Relaxed surfaces of In7GaP8 (F-43m)

Miller indices refer to the conventional cell with roughly a = 11.8 Å. A slab's termination, or an adsorbate's site, needn't be the most stable one. Unless it was free, the lattice is the bulk crystal's, which may come from another functional.

A (100) slab with In18P2 beyond the crystal's formula (Ga4In46P34), relaxed in r2SCAN+rVV10:
84
Lattice="11.6611 0 0 0 11.6611 0 0 0 31.8412" pbc="T T F"
In 2.549 9.125 7.817
In 0.332 11.341 7.904
P 4.533 7.139 8.467
In 6.361 5.309 8.785
In 2.551 2.821 9.203
In 8.853 9.121 9.201
In 9.216 0.307 9.945
In 11.368 2.455 9.947
In 5.52 2.822 9.955
In 8.844 6.156 9.959
In 3.066 5.813 10.128
In 5.857 8.604 10.131
In 0.197 9.081 10.055
In 2.588 11.476 10.058
P 7.261 1.445 11.28
P 10.223 4.409 11.277
P 1.439 7.286 11.424
P 4.387 10.237 11.425
P 1.369 1.397 11.743
P 10.278 10.308 11.737
P 4.494 4.441 11.762
P 7.232 7.186 11.771
In 8.683 2.989 12.783
In 5.872 0.026 12.907
In 11.644 5.798 12.898
In 2.932 8.743 12.916
Ga 11.652 0.019 13.133
In 2.918 2.921 13.118
In 8.748 8.775 13.119
Ga 5.844 5.827 13.155
P 10.181 1.483 14.318
P 7.27 4.393 14.399
P 4.41 7.268 14.402
P 1.432 10.247 14.385
P 4.435 1.43 14.487
P 1.412 4.412 14.487
P 10.24 7.246 14.468
P 7.258 10.269 14.506
In 8.746 0.104 15.921
In 5.899 2.906 15.948
In 11.593 2.906 15.893
In 8.746 5.799 15.921
In 2.915 5.873 15.921
In 0.033 8.758 15.905
In 5.797 8.758 15.937
In 2.915 11.638 15.921
P 10.233 10.269 17.335
P 1.396 1.43 17.354
P 4.419 4.412 17.355
P 10.221 4.393 17.442
P 7.251 7.246 17.373
P 1.42 7.268 17.439
P 7.311 1.483 17.523
P 4.399 10.247 17.456
Ga 5.84 0.019 18.708
In 2.912 2.921 18.723
Ga 11.648 5.827 18.687
In 8.744 8.775 18.722
In 11.62 0.026 18.934
In 5.847 5.798 18.943
In 2.899 8.743 18.925
In 8.809 2.989 19.058
P 4.462 1.397 20.098
P 1.337 4.441 20.079
P 10.259 7.186 20.071
P 7.214 10.308 20.104
P 4.392 7.286 20.417
P 1.443 10.237 20.417
P 10.23 1.445 20.561
P 7.269 4.409 20.564
In 2.765 5.813 21.714
In 11.634 8.604 21.71
In 5.634 9.081 21.787
In 3.243 11.476 21.784
In 8.276 0.307 21.896
In 6.124 2.455 21.894
In 0.311 2.822 21.886
In 8.648 6.156 21.882
In 3.279 2.821 22.638
In 8.639 9.121 22.64
In 11.13 5.309 23.056
P 1.298 7.139 23.375
In 5.499 11.341 23.937
In 3.281 9.125 24.024

A (100) slab with In10P2 beyond the crystal's formula (Ga4In38P34), relaxed in r2SCAN+rVV10:
76
Lattice="11.6611 0 0 0 11.6611 0 0 0 31.8412" pbc="T T F"
P 4.089 7.55 8.53
In 2.291 9.347 8.874
In 3.073 0.195 9.954
In 11.444 8.558 9.953
In 2.975 5.923 10.18
In 5.718 8.662 10.18
In 0.907 3.679 10.286
In 7.956 10.724 10.287
In 5.084 2.221 10.404
In 9.414 6.55 10.404
P 7.301 1.366 11.341
P 10.266 4.331 11.34
P 1.371 1.41 11.533
P 10.227 10.259 11.531
P 4.481 4.414 11.631
P 7.223 7.152 11.633
P 1.377 7.287 11.624
P 4.346 10.257 11.619
In 8.762 2.87 12.822
Ga 11.614 0.018 12.926
In 5.877 0.003 13.042
In 2.892 2.877 13.042
Ga 5.888 5.745 13.05
In 11.627 5.752 13.041
In 2.896 8.742 13.031
In 8.761 8.742 13.043
P 10.229 1.397 14.332
P 7.291 4.335 14.363
P 4.451 7.194 14.387
P 1.361 10.283 14.38
P 4.393 1.442 14.486
P 1.44 4.336 14.507
P 10.194 7.239 14.489
P 7.299 10.192 14.504
In 8.746 0.034 15.921
In 5.888 2.871 15.93
In 11.604 2.871 15.911
In 8.746 5.75 15.921
In 2.915 5.838 15.921
In 0.024 8.723 15.906
In 5.806 8.723 15.935
In 2.915 11.62 15.921
P 4.39 4.336 17.335
P 10.193 10.192 17.337
P 1.438 1.442 17.355
P 7.298 7.239 17.353
P 7.262 1.397 17.509
P 10.201 4.335 17.478
P 1.38 7.194 17.454
P 4.47 10.283 17.462
In 11.615 0.003 18.799
In 2.939 2.877 18.799
Ga 11.604 5.745 18.792
In 5.864 5.752 18.8
In 2.935 8.742 18.811
In 8.731 8.742 18.798
Ga 5.878 0.018 18.915
In 8.729 2.87 19.019
P 1.35 4.414 20.21
P 10.269 7.152 20.208
P 4.453 7.287 20.217
P 1.485 10.257 20.223
P 4.459 1.41 20.308
P 7.264 10.259 20.31
P 10.191 1.366 20.5
P 7.226 4.331 20.501
In 0.746 2.221 21.437
In 8.078 6.55 21.438
In 4.923 3.679 21.556
In 9.536 10.724 21.554
In 2.856 5.923 21.661
In 0.113 8.662 21.662
In 2.758 0.195 21.888
In 6.048 8.558 21.888
In 3.54 9.347 22.967
P 1.741 7.55 23.311

A (100) slab with In20P2 beyond the crystal's formula (Ga4In48P34), relaxed in r2SCAN+rVV10:
86
Lattice="11.6611 0 0 0 11.6611 0 0 0 31.8412" pbc="T T F"
In 8.158 3.484 7.634
In 2.306 9.329 7.722
In 0.261 11.375 7.699
In 5.863 5.777 7.99
P 10.146 1.494 8.456
In 3.095 3.162 9.228
In 8.468 8.543 9.226
In 6.06 3.255 10.017
In 8.381 5.577 10.022
In 3.309 6.122 9.969
In 5.512 8.327 9.971
In 0.18 9.057 9.957
In 2.576 11.457 9.957
In 8.932 0.031 10.165
In 11.6 2.705 10.172
P 7.24 1.437 11.428
P 10.198 4.399 11.437
P 1.43 7.262 11.359
P 4.365 10.2 11.361
P 1.407 1.312 11.72
P 4.448 4.448 11.708
P 7.187 7.187 11.712
P 10.325 10.227 11.717
In 8.752 2.881 12.916
In 0.028 5.832 12.925
In 2.893 8.733 12.867
In 5.804 11.609 12.912
In 2.938 2.896 13.076
Ga 5.823 5.809 13.113
In 8.748 8.692 13.075
Ga 0.002 11.631 13.133
P 10.236 1.4 14.4
P 7.256 4.379 14.39
P 4.382 7.243 14.37
P 1.428 10.196 14.401
P 4.403 1.388 14.474
P 1.432 4.374 14.472
P 10.25 7.236 14.489
P 7.265 10.206 14.457
In 5.854 2.89 15.915
In 11.637 2.89 15.926
In 2.915 5.843 15.921
In 8.746 5.775 15.921
In 0.037 8.721 15.948
In 5.793 8.721 15.894
In 2.915 11.597 15.921
In 8.746 11.653 15.921
P 1.428 1.388 17.367
P 7.256 1.4 17.441
P 4.398 4.374 17.37
P 7.242 7.236 17.353
P 4.402 10.196 17.441
P 10.227 10.206 17.385
P 10.236 4.379 17.451
P 1.449 7.243 17.471
Ga 0.007 5.809 18.728
Ga 5.828 11.631 18.708
In 2.892 2.896 18.766
In 8.744 8.692 18.766
In 8.74 2.881 18.925
In 5.803 5.832 18.916
In 0.027 11.609 18.93
In 2.938 8.733 18.975
P 4.424 1.312 20.121
P 1.382 4.448 20.133
P 10.305 7.187 20.129
P 7.167 10.227 20.125
P 10.252 1.437 20.413
P 7.293 4.399 20.405
P 4.401 7.262 20.483
P 1.466 10.2 20.48
In 8.56 0.031 21.677
In 5.892 2.705 21.669
In 11.432 3.255 21.824
In 9.11 5.577 21.819
In 2.522 6.122 21.872
In 0.319 8.327 21.87
In 5.65 9.057 21.884
In 3.254 11.457 21.884
In 2.736 3.162 22.613
In 9.023 8.543 22.615
P 7.346 1.494 23.386
In 11.629 5.777 23.852
In 3.524 9.329 24.119
In 5.57 11.375 24.143
In 9.334 3.484 24.207

A (100) slab with Ga2In8P4 beyond the crystal's formula (Ga6In36P36, net moment 1.6 μB), relaxed in r2SCAN+rVV10:
78
Lattice="11.6611 0 0 0 11.6611 0 0 0 31.8317" pbc="T T F"
P 7.384 4.274 8.605
P 4.277 7.387 8.605
Ga 5.831 5.831 8.683
In 3.709 0.772 10.162
In 5.825 2.815 10.16
In 0.769 3.72 10.172
In 2.816 5.835 10.161
In 8.845 5.826 10.161
In 10.893 7.941 10.172
In 5.836 8.847 10.16
In 7.952 10.889 10.162
P 1.486 1.496 11.303
P 10.175 10.165 11.303
P 7.27 1.296 11.629
P 4.375 4.382 11.59
P 10.366 4.398 11.643
P 1.295 7.264 11.643
P 7.286 7.279 11.59
P 4.392 10.365 11.629
In 0 0 12.795
In 8.812 2.847 12.968
In 2.868 2.883 13.007
In 2.85 8.814 12.968
In 8.793 8.778 13.007
Ga 5.831 0 13.063
Ga 0 5.831 13.085
In 5.831 5.831 13.058
P 4.418 1.398 14.404
P 10.257 1.389 14.423
P 7.326 4.32 14.438
P 1.393 4.424 14.435
P 10.268 7.238 14.435
P 4.336 7.342 14.438
P 1.404 10.272 14.423
P 7.243 10.263 14.404
In 2.915 0.004 15.916
In 5.839 2.889 15.913
In 11.653 2.889 15.919
In 8.746 5.809 15.916
In 2.915 5.852 15.916
In 0.008 8.772 15.919
In 5.822 8.772 15.913
In 8.746 11.657 15.916
P 1.413 1.398 17.427
P 7.234 1.389 17.408
P 10.166 4.32 17.394
P 4.438 4.424 17.396
P 7.223 7.238 17.396
P 1.495 7.342 17.394
P 4.427 10.272 17.408
P 10.249 10.263 17.427
Ga 5.831 5.831 18.747
Ga 0 0 18.769
In 2.962 2.883 18.825
In 0 5.831 18.774
In 8.699 8.778 18.825
In 8.68 2.847 18.864
In 2.981 8.814 18.864
In 5.831 0 19.037
P 10.222 1.296 20.202
P 1.455 4.382 20.241
P 7.126 4.398 20.189
P 4.535 7.264 20.189
P 10.206 7.279 20.241
P 1.439 10.365 20.202
P 4.344 1.496 20.529
P 7.317 10.165 20.529
In 2.121 0.772 21.67
In 0.005 2.815 21.672
In 5.062 3.72 21.66
In 3.014 5.835 21.671
In 8.647 5.826 21.671
In 6.599 7.941 21.66
In 11.656 8.847 21.672
In 9.54 10.889 21.67
Ga 0 5.831 23.149
P 10.108 4.274 23.227
P 1.554 7.387 23.227

A (100) slab with In4 beyond the crystal's formula (Ga2In18P16), relaxed in r2SCAN+rVV10:
36
Lattice="8.2457 0 0 0 8.2457 0 0 0 26.0011" pbc="T T F"
In 2.204 2.207 6.549
In 2.186 7.329 7.219
In 6.166 1.454 7.839
In 6.145 6.883 7.758
P 0.239 2.015 8.524
P 0.167 6.105 8.463
P 4.005 6.014 8.707
P 3.969 2.164 8.751
In 0.079 4.074 9.998
Ga 4.144 4.086 10.136
In 0.111 8.174 10.056
In 4.09 8.212 10.156
P 6.174 4.109 11.421
P 2.164 4.112 11.494
P 6.249 8.181 11.505
P 2.068 8.182 11.643
In 6.271 2.045 12.913
In 2.051 2.072 13.001
In 6.249 6.119 13.001
In 2.078 6.097 13.088
P 4.187 2.055 14.358
P 0.011 1.958 14.507
P 4.188 6.119 14.496
P 0.014 6.195 14.58
In 4.157 0.033 15.845
In 4.195 4.012 15.945
Ga 0.036 8.224 15.865
In 0.049 4.044 16.003
P 6.355 0.118 17.294
P 1.959 0.154 17.25
P 2.108 3.884 17.477
P 6.264 3.956 17.538
In 2.669 6.202 18.162
In 5.485 6.223 18.243
In 5.04 1.937 18.782
In 1.916 1.919 19.452

A (100) slab with In10P4 beyond the crystal's formula (Ga4In38P36, net moment 1.7 μB), relaxed in r2SCAN+rVV10:
78
Lattice="11.6611 0 0 0 11.6611 0 0 0 31.8222" pbc="T T F"
In 2.915 2.915 8.358
P 4.585 1.246 8.599
P 1.246 4.585 8.599
In 5.903 2.934 10.147
In 11.588 2.896 10.147
In 2.934 5.903 10.147
In 2.896 11.588 10.147
In 9.558 0.761 10.158
In 7.934 5.07 10.158
In 5.07 7.934 10.158
In 0.761 9.558 10.158
P 7.395 1.375 11.479
P 10.097 4.456 11.479
P 7.151 7.151 11.523
P 1.375 7.395 11.479
P 4.456 10.097 11.479
P 10.34 10.34 11.523
P 1.401 1.401 11.669
P 4.43 4.43 11.669
In 8.746 8.746 12.822
In 11.599 5.893 12.943
In 5.893 11.599 12.943
In 2.915 2.915 13.04
In 8.746 2.915 13.03
In 2.915 8.746 13.03
Ga 5.833 5.833 13.052
Ga 11.659 11.659 13.052
P 4.412 1.418 14.426
P 10.265 1.393 14.422
P 1.418 4.412 14.426
P 7.226 4.438 14.422
P 4.438 7.226 14.422
P 10.156 7.336 14.412
P 7.336 10.156 14.412
P 1.393 10.265 14.422
In 2.915 0.007 15.911
In 0.007 2.915 15.911
In 5.824 2.915 15.911
In 2.915 5.824 15.911
In 8.746 5.858 15.911
In 5.858 8.746 15.911
In 11.633 8.746 15.911
In 8.746 11.633 15.911
P 1.418 1.418 17.396
P 7.226 1.393 17.401
P 4.412 4.412 17.396
P 10.265 4.438 17.401
P 1.393 7.226 17.401
P 7.336 7.336 17.41
P 10.156 10.156 17.41
P 4.438 10.265 17.401
In 2.915 2.915 18.782
In 8.746 2.915 18.792
Ga 11.659 5.833 18.77
In 2.915 8.746 18.792
Ga 5.833 11.659 18.77
In 5.893 5.893 18.879
In 11.599 11.599 18.879
In 8.746 8.746 19
P 4.43 1.401 20.153
P 1.401 4.43 20.153
P 10.097 1.375 20.343
P 7.395 4.456 20.343
P 10.34 7.151 20.299
P 4.456 7.395 20.343
P 1.375 10.097 20.343
P 7.151 10.34 20.299
In 7.934 0.761 21.664
In 5.903 2.896 21.676
In 11.588 2.934 21.676
In 9.558 5.07 21.664
In 2.896 5.903 21.676
In 0.761 7.934 21.664
In 5.07 9.558 21.664
In 2.934 11.588 21.676
P 1.246 1.246 23.223
P 4.585 4.585 23.223
In 2.915 2.915 23.464

A (100) slab with In8 beyond the crystal's formula (Ga2In22P16), relaxed in r2SCAN+rVV10:
40
Lattice="8.2457 0 0 0 8.2457 0 0 0 31.8317" pbc="T T F"
In 0 0 9.05
In 0 4.123 9.137
In 1.919 2.042 9.973
In 6.326 2.042 9.973
In 1.919 6.203 9.973
In 6.326 6.203 9.973
P 4.123 2.067 11.31
P 4.123 6.178 11.31
P 0 1.949 11.794
P 0 6.297 11.794
In 4.123 0 12.838
In 4.123 4.123 12.871
Ga 0 0 13.151
In 0 4.123 13.154
P 2.05 0 14.365
P 6.196 0 14.365
P 2.142 4.123 14.491
P 6.104 4.123 14.491
In 2.108 2.015 15.916
In 6.138 2.015 15.916
In 2.108 6.231 15.916
In 6.138 6.231 15.916
P 0 1.981 17.341
P 0 6.265 17.341
P 4.123 2.073 17.466
P 4.123 6.172 17.466
In 0 4.123 18.678
Ga 4.123 4.123 18.681
In 0 0 18.961
In 4.123 0 18.994
P 2.174 4.123 20.038
P 6.072 4.123 20.038
P 2.055 0 20.522
P 6.19 0 20.522
In 2.081 2.203 21.858
In 6.165 2.203 21.858
In 2.081 6.042 21.858
In 6.165 6.042 21.858
In 0 4.123 22.695
In 4.123 4.123 22.781

A (100) slab with In18 beyond the crystal's formula (Ga4In46P32), relaxed in r2SCAN+rVV10:
82
Lattice="11.6611 0 0 0 11.6611 0 0 0 31.8412" pbc="T T F"
In 2.915 8.746 8.702
In 11.641 0.02 9.04
In 5.851 5.81 9.04
In 2.915 2.915 9.123
In 8.746 8.746 9.123
In 2.859 0.068 9.929
In 0.079 2.83 9.942
In 5.751 3 9.942
In 2.971 5.763 9.929
In 8.661 5.91 9.942
In 5.898 8.69 9.929
In 11.594 8.802 9.929
In 8.831 11.582 9.942
P 7.272 1.441 11.322
P 10.22 4.389 11.322
P 1.448 7.279 11.396
P 4.382 10.213 11.396
P 1.385 1.354 11.732
P 4.446 4.477 11.732
P 7.184 7.215 11.732
P 10.307 10.276 11.732
In 8.746 2.915 12.833
In 5.843 0.012 12.921
In 11.649 5.818 12.921
In 2.915 8.746 12.916
In 2.915 2.915 13.095
Ga 5.825 5.836 13.122
In 8.746 8.746 13.095
Ga 0.005 11.656 13.122
P 10.219 1.442 14.359
P 7.273 4.389 14.359
P 4.4 7.261 14.394
P 1.43 10.231 14.394
P 4.418 1.429 14.485
P 1.413 4.401 14.485
P 10.232 7.243 14.485
P 7.26 10.248 14.485
In 8.746 0.065 15.921
In 5.896 2.915 15.921
In 11.596 2.915 15.921
In 8.746 5.765 15.921
In 2.915 5.867 15.921
In 0.037 8.746 15.921
In 5.794 8.746 15.921
In 2.915 11.624 15.921
P 1.413 1.429 17.356
P 4.418 4.401 17.356
P 7.26 7.243 17.356
P 1.43 7.261 17.447
P 4.4 10.231 17.447
P 10.232 10.248 17.356
P 7.273 1.442 17.482
P 10.219 4.389 17.482
In 2.915 2.915 18.746
Ga 0.005 5.836 18.72
In 8.746 8.746 18.746
Ga 5.825 11.656 18.72
In 11.649 0.012 18.92
In 5.843 5.818 18.92
In 2.915 8.746 18.925
In 8.746 2.915 19.008
P 4.446 1.354 20.109
P 1.385 4.477 20.109
P 10.307 7.215 20.109
P 7.184 10.276 20.109
P 4.382 7.279 20.446
P 1.448 10.213 20.446
P 10.22 1.441 20.519
P 7.272 4.389 20.519
In 2.971 0.068 21.913
In 5.751 2.83 21.899
In 0.079 3 21.899
In 2.859 5.763 21.913
In 8.831 5.91 21.899
In 11.594 8.69 21.913
In 5.898 8.802 21.913
In 8.661 11.582 21.899
In 2.915 2.915 22.718
In 8.746 8.746 22.718
In 5.851 0.02 22.801
In 11.641 5.81 22.801
In 2.915 8.746 23.139

A (100) slab with In10P2 beyond the crystal's formula (GaIn17P10), relaxed in r2SCAN+rVV10:
28
Lattice="8.2457 0 0 0 8.2457 0 0 0 26.0106" pbc="T T F"
In 0.693 0.024 7.94
In 3.513 0.009 7.955
P 6.236 0.016 8.429
In 0.072 4.154 9.202
In 1.951 1.887 10.008
In 6.279 2.091 10.031
In 6.271 6.183 10.034
In 1.951 6.399 10.021
P 4.11 2.154 11.384
P 4.107 6.099 11.397
P 0.001 2.008 11.728
P 8.241 6.251 11.736
In 4.125 0.007 12.798
Ga 8.233 0.013 13.005
In 4.125 4.121 13.005
In 8.239 4.121 13.213
P 1.995 0.005 14.275
P 6.238 8.245 14.282
P 2.147 4.138 14.613
P 6.091 4.135 14.626
In 2.062 1.975 15.977
In 6.155 1.967 15.98
In 1.847 6.295 15.99
In 6.358 6.295 16.002
In 4.091 8.173 16.808
P 8.23 2.01 17.582
In 8.236 4.733 18.055
In 8.221 7.553 18.071

A (100) slab with In10P2 beyond the crystal's formula (GaIn17P10), relaxed in r2SCAN+rVV10:
28
Lattice="8.2457 0 0 0 8.2457 0 0 0 26.0106" pbc="T T F"
In 0.647 0.01 7.722
In 3.558 0.006 7.85
P 6.231 0.02 8.43
In 0.123 4.139 9.275
In 1.981 1.749 9.931
In 1.973 6.526 9.934
In 6.243 1.974 10.115
In 6.251 6.297 10.104
P 4.07 2.141 11.428
P 4.072 6.13 11.411
P 0.039 2.002 11.682
P 0.036 6.28 11.687
In 4.112 0.005 12.849
Ga 8.22 0.025 13.005
In 4.1 4.146 13.005
In 8.241 4.133 13.162
P 1.966 8.209 14.324
P 6.244 8.206 14.329
P 2.115 4.173 14.599
P 6.105 4.176 14.582
In 1.948 1.995 15.906
In 6.271 2.003 15.896
In 1.72 6.273 16.076
In 6.497 6.265 16.08
In 4.107 8.123 16.736
P 8.225 2.014 17.581
In 8.239 4.687 18.16
In 8.236 7.599 18.288

A (100) slab with In10 beyond the crystal's formula (Ga2In24P16), relaxed in r2SCAN+rVV10:
42
Lattice="8.2457 0 0 0 8.2457 0 0 0 31.8412" pbc="T T F"
In 4.123 0 8.599
In 0 0 8.681
In 0 4.123 9.146
In 1.95 1.942 9.952
In 6.296 1.942 9.952
In 1.95 6.304 9.952
In 6.296 6.304 9.952
P 4.123 2.073 11.392
P 4.123 6.173 11.392
P 0 1.919 11.725
P 0 6.326 11.725
In 4.123 0 12.905
In 4.123 4.123 12.93
Ga 0 0 13.131
In 0 4.123 13.061
P 2.025 0 14.39
P 6.221 0 14.39
P 2.1 4.123 14.47
P 6.146 4.123 14.47
In 2.089 2.034 15.921
In 6.157 2.034 15.921
In 2.089 6.212 15.921
In 6.157 6.212 15.921
P 0 2.023 17.371
P 0 6.222 17.371
P 4.123 2.098 17.451
P 4.123 6.148 17.451
Ga 4.123 4.123 18.71
In 0 4.123 18.78
In 0 0 18.911
In 4.123 0 18.936
P 2.204 4.123 20.117
P 6.042 4.123 20.117
P 2.05 0 20.449
P 6.196 0 20.449
In 2.181 2.173 21.89
In 6.065 2.173 21.89
In 2.181 6.073 21.89
In 6.065 6.073 21.89
In 0 4.123 22.695
In 4.123 0 23.242
In 4.123 4.123 23.161

A (100) slab with In10 beyond the crystal's formula (Ga2In24P16), relaxed in r2SCAN+rVV10:
42
Lattice="8.2457 0 0 0 8.2457 0 0 0 31.8412" pbc="T T F"
In 4.123 0 8.729
In 0 0 8.97
In 0 4.123 9.125
In 2.014 2.073 9.896
In 6.231 2.073 9.896
In 2.014 6.173 9.896
In 6.231 6.173 9.896
P 4.123 2.104 11.42
P 4.123 6.142 11.42
P 0 1.912 11.654
P 0 6.334 11.654
In 4.123 0 12.904
In 0 4.123 13.013
In 4.123 4.123 12.986
Ga 0 0 13.095
P 2.014 0 14.386
P 6.232 0 14.386
P 2.075 4.123 14.473
P 6.171 4.123 14.473
In 2.085 2.038 15.921
In 6.161 2.038 15.921
In 2.085 6.207 15.921
In 6.161 6.207 15.921
P 0 2.048 17.368
P 0 6.198 17.368
P 4.123 2.109 17.455
P 4.123 6.137 17.455
Ga 4.123 4.123 18.746
In 0 4.123 18.828
In 0 0 18.855
In 4.123 0 18.937
P 2.211 4.123 20.187
P 6.035 4.123 20.187
P 2.019 0 20.421
P 6.227 0 20.421
In 2.05 2.108 21.945
In 6.196 2.108 21.945
In 2.05 6.137 21.945
In 6.196 6.137 21.945
In 0 4.123 22.716
In 4.123 4.123 22.871
In 4.123 0 23.112
